Relaxed structures: In0.75Al0.25As/AlAs0.1875Sb0.8125 on In0.75Al0.25As(001)

Each layer is strained to the substrate's lattice, and an alloy is one quasirandom cell.

Bulk AlAs0.1875Sb0.8125, strained in its (001) plane (AlAs0.1875Sb0.8125), relaxed in r2SCAN+rVV10:
{"group": "C2", "cell": {"a": 11.962, "b": 11.962, "c": 12.308, "beta": 90.0}, "sites": [["Al", "4c", 0.1137, 0.1247, 0.8756], ["Al", "4c", 0.1186, 0.119, 0.3673], ["Al", "4c", 0.119, 0.8819, 0.1322], ["Al", "4c", 0.1196, 0.8826, 0.6343], ["Al", "4c", 0.1198, 0.3667, 0.1153], ["Al", "4c", 0.1261, 0.6258, 0.8771], ["Al", "4c", 0.1263, 0.3739, 0.6229], ["Al", "4c", 0.127, 0.6254, 0.3752], ["As", "2a", 0, 0.2443, 0], ["As", "4c", 0.0006, 0.0028, 0.7528], ["Sb", "2a", 0, 0.7549, 0], ["Sb", "2b", 0, 0.2454, 0.5], ["Sb", "2b", 0, 0.7549, 0.5], ["Sb", "4c", 0.0007, 0.4974, 0.2475], ["Sb", "4c", 0.2451, 0.0003, 0.4999], ["Sb", "4c", 0.2462, 0.9994, 0.9996], ["Sb", "4c", 0.248, 0.2505, 0.2483], ["Sb", "4c", 0.248, 0.2499, 0.753]]}

A superlattice of the two layers (29 Al, 29 As, 19 In and 19 Sb atoms), relaxed in r2SCAN:
96
Lattice="8.4584 0 0 0 8.4584 0 0 0 36.3684" pbc="T T T"
In 4.233 0.001 0.733
In 0.002 0.076 0.703
In 0.036 4.152 0.666
Al 4.2 4.219 0.741
As 6.253 4.214 2.114
As 6.346 0.015 2.249
As 2.212 4.222 2.186
As 2.119 0.004 2.262
In 6.308 6.312 3.726
In 2.182 2.129 3.774
In 6.28 2.147 3.75
In 2.16 6.327 3.788
As 8.453 2.13 5.2
As 8.437 6.333 5.242
As 4.239 2.119 5.411
As 4.264 6.342 5.41
Al 4.252 0.012 6.747
Al 4.251 4.22 6.742
In 8.429 0.022 6.753
In 8.431 4.212 6.757
As 2.22 4.232 8.116
As 2.226 8.457 8.144
As 6.223 0.101 8.238
As 6.232 4.131 8.213
In 2.175 2.133 9.678
Al 6.285 2.133 9.671
In 2.182 6.326 9.679
In 6.285 6.331 9.671
As 8.355 2.121 11.029
As 0 6.343 11.122
As 4.339 2.22 11.204
As 4.239 6.243 11.303
In 8.437 0.025 12.623
In 8.424 4.209 12.64
In 4.248 0.026 12.675
Al 4.262 4.209 12.687
As 2.206 4.209 14.058
As 2.101 0.016 14.16
As 6.25 4.228 14.159
As 6.356 8.457 14.206
In 2.142 6.312 15.65
In 2.127 2.144 15.675
In 6.331 2.112 15.73
In 6.32 6.344 15.739
As 0.023 2.117 17.247
As 0.033 6.343 17.235
As 4.204 2.101 17.281
As 4.197 6.355 17.312
Al 0.002 4.233 18.538
Al 4.123 0.022 18.645
Al 4.227 4.206 18.59
Al 0.1 8.457 18.573
As 2.082 0.028 20.073
Sb 6.369 0.02 20.072
Sb 2.091 4.208 20.118
Sb 6.367 4.202 20.147
Al 2.101 6.461 21.503
Al 2.016 2.006 21.602
Al 6.35 6.376 21.638
Al 6.465 2.071 21.729
As 0.052 2.06 23.144
Sb 4.199 2.069 23.126
Sb 0.042 6.374 23.147
Sb 4.182 6.391 23.132
Al 0.028 4.114 24.553
Al 4.211 4.226 24.639
Al 0.099 0.09 24.67
Al 4.119 0.007 24.76
As 2.087 0.018 26.17
Sb 6.36 0.015 26.168
Sb 2.093 4.216 26.188
Sb 6.371 4.212 26.176
Al 2.109 2.003 27.645
Al 2.096 6.459 27.626
Al 6.36 6.366 27.745
Al 6.345 2.091 27.768
Sb 0.041 2.06 29.282
Sb 4.183 2.068 29.269
Sb 0.042 6.403 29.282
Sb 4.187 6.391 29.271
Al 0.034 4.232 30.762
Al 4.195 4.214 30.786
Al 0.1 0.003 30.945
Al 4.121 0.019 30.931
Sb 6.36 4.197 32.316
As 2.113 0.031 32.408
Sb 6.337 0.022 32.406
Sb 2.098 4.212 32.377
Al 2.131 6.443 33.807
Al 2.031 2.031 33.909
Al 6.32 6.312 33.888
Al 6.445 2.135 33.992
As 0.031 2.096 35.372
Sb 4.212 2.191 35.429
Sb 4.2 6.26 35.437
Sb 0.02 6.362 35.364
